Relaxed point defects in Sc3GaN (Pm-3m)

Each is one defect in a periodic cell, named by the atoms that it adds and removes. Nearby atoms may have rearranged, and its site needn't be the most stable one. Unless it was free, the lattice is the bulk crystal's, which may come from another functional.

One interstitial F atom (FGa16N16Sc48), relaxed in r2SCAN with the lattice free:
81
Lattice="-8.7377 -8.7377 0 0 -8.7377 -8.7833 17.4755 -17.4755 -17.5666" pbc="T T T"
F 8.739 -30.594 -24.149
N 10.914 -28.419 -24.149
N 15.302 -24.031 -24.149
Ga 8.739 -26.228 -21.957
Sc 10.935 -24.051 -21.962
Ga 13.111 -21.856 -21.957
Sc 6.556 -28.41 -21.935
Sc 6.544 -26.225 -19.758
Sc 8.739 -24.045 -19.796
N 10.928 -24.045 -19.777
Sc 10.928 -21.856 -19.796
Sc 13.108 -19.661 -19.758
N 15.288 -19.667 -19.739
Ga 8.739 -21.856 -17.905
Sc 2.197 -24.051 -17.553
Sc 6.556 -24.039 -17.58
Sc 10.923 -24.039 -17.58
Ga 4.374 -21.856 -17.558
Sc 10.923 -19.672 -17.58
Ga 8.739 -17.491 -17.558
Ga 13.108 -17.487 -17.559
Sc 2.183 -21.856 -15.366
Sc 6.544 -21.856 -15.366
N 2.189 -19.668 -15.366
Sc 4.376 -19.665 -15.366
N 6.564 -19.681 -15.366
Sc 8.739 -19.661 -15.366
Sc 6.548 -17.493 -15.366
Sc 10.93 -17.493 -15.366
N 6.551 -15.306 -15.366
Sc 8.739 -15.299 -15.366
N 10.927 -15.306 -15.366
Sc 13.114 -15.309 -15.366
Ga 0.001 -21.856 -13.206
Sc 2.197 -19.66 -13.179
Ga 0.001 -17.484 -13.174
Ga 4.37 -17.487 -13.173
Sc 2.185 -15.302 -13.152
Sc 6.544 -15.314 -13.179
Ga 4.367 -13.118 -13.174
N -2.187 -19.667 -10.993
Sc 0.001 -19.667 -11.013
N 2.19 -19.667 -10.993
Sc -2.194 -17.487 -10.974
Sc 2.196 -17.487 -10.974
N -2.187 -15.307 -10.955
N 2.19 -15.307 -10.955
Sc 4.37 -15.313 -10.974
N 6.55 -15.307 -10.993
Sc 6.55 -13.118 -11.013
N 2.19 -10.929 -10.955
Sc 4.37 -10.923 -10.974
Sc 0.001 -15.307 -10.936
Sc 2.19 -13.118 -10.936
Sc -2.194 -15.314 -8.77
Ga -4.371 -13.118 -8.774
Sc -2.194 -10.923 -8.77
Sc 2.197 -10.923 -8.77
Sc 6.556 -10.935 -8.796
Ga 0.001 -8.746 -8.774
Ga 4.37 -8.749 -8.775
Ga 0.001 -13.118 -8.743
Sc -6.542 -13.118 -6.583
Sc -2.18 -13.118 -6.583
Sc -4.373 -10.927 -6.583
N -2.186 -10.93 -6.583
Sc 0.001 -10.937 -6.583
Sc -2.19 -8.744 -6.583
Sc 2.192 -8.744 -6.583
Sc 0.001 -6.575 -6.583
N 2.176 -6.556 -6.583
Sc 4.364 -6.571 -6.583
Sc -6.553 -10.935 -4.369
Sc -2.194 -10.923 -4.395
Ga -4.368 -8.749 -4.39
Sc -2.182 -6.564 -4.369
Ga 0.001 -4.38 -4.043
Sc -6.542 -8.749 -2.191
Sc -4.368 -6.575 -2.191
Sc -2.188 -4.38 -2.153
Sc 0.001 -2.191 -2.153
